Relaxed structures: In0.25Al0.25Ga0.5As/GaAs on GaAs(001)

Each layer is strained to the substrate's lattice, and an alloy is one quasirandom cell.

A superlattice of the two layers (Al6As48Ga36In6), relaxed in r2SCAN:
96
Lattice="7.9917 0 0 0 7.9917 0 0 0 34.5581" pbc="T T T"
Ga 4.013 0.019 0.708
Ga 4.011 3.976 0.707
Ga 7.964 3.973 0.748
In 7.955 0.013 0.773
As 2.016 3.907 2.106
As 2.112 0.093 2.194
As 5.96 3.993 2.2
As 5.856 7.988 2.297
Ga 2.064 2.022 3.655
Al 5.938 2.017 3.663
In 2.064 5.972 3.668
Al 5.924 5.97 3.669
As 0.007 1.999 4.965
As 7.893 5.993 5.057
As 4.001 2.011 5.189
As 4.093 5.989 5.285
In 7.982 0.025 6.647
In 7.981 3.971 6.645
Al 4.008 0.023 6.664
Ga 4.006 3.978 6.658
As 2.092 0.003 8.18
As 5.898 0.009 8.198
As 2.1 3.995 8.16
As 5.889 3.989 8.177
Ga 2.053 2.012 9.588
Ga 5.945 2.013 9.582
Ga 2.056 5.982 9.592
Al 5.949 5.982 9.587
As 7.983 2.082 10.907
As 0.002 5.904 10.926
As 4.014 1.997 11.066
As 4.005 5.998 11.087
Ga 7.978 3.979 12.43
Ga 4.01 0.015 12.501
In 7.968 0.009 12.451
Ga 4.011 3.984 12.489
As 1.984 3.909 13.844
As 2.075 0.092 13.944
As 6.009 3.998 13.925
As 5.909 7.987 14.031
Ga 2.01 2.026 15.396
Al 5.985 2.02 15.389
In 2.01 5.968 15.41
Al 5.983 5.969 15.402
As 4.002 2.028 16.832
As 7.99 2.004 16.809
As 4.096 5.973 16.93
As 7.895 5.991 16.904
Ga 4.011 0.027 18.266
Ga 7.978 0.023 18.268
Ga 4.01 3.976 18.314
Ga 7.977 3.975 18.277
As 1.999 0.006 19.669
As 5.995 0.026 19.704
As 1.99 3.992 19.688
As 6.003 3.973 19.723
Ga 1.996 1.995 21.103
Ga 5.997 1.995 21.144
Ga 1.997 5.998 21.092
Ga 5.997 5.999 21.099
As 0.01 1.995 22.536
As 3.987 1.997 22.532
As 0.003 5.997 22.517
As 3.995 5.995 22.514
Ga 0.004 3.999 23.94
Ga 3.993 3.999 23.939
Ga 0.004 7.988 23.941
Ga 3.993 7.988 23.939
As 5.996 7.99 25.349
As 1.998 3.998 25.357
As 5.994 3.997 25.353
As 1.997 7.989 25.353
Ga 1.996 1.994 26.767
Ga 5.996 1.995 26.767
Ga 1.996 5.996 26.767
Ga 5.996 5.996 26.767
As 0.001 1.995 28.186
As 3.995 1.987 28.176
As 0.002 5.994 28.182
As 3.993 6.004 28.172
Ga 0.003 3.998 29.596
Ga 3.991 3.998 29.561
Ga 0.002 7.987 29.602
Ga 3.993 7.988 29.606
As 2.015 3.996 30.993
As 5.974 4.005 30.975
As 1.994 7.987 31.03
As 5.996 7.98 31.014
Ga 2.008 2.012 32.425
Ga 5.983 2.015 32.38
Ga 2.006 5.975 32.433
Ga 5.98 5.974 32.427
As 4.019 1.998 33.828
As 7.968 2.08 33.781
As 7.986 5.903 33.82
As 3.996 5.992 33.869
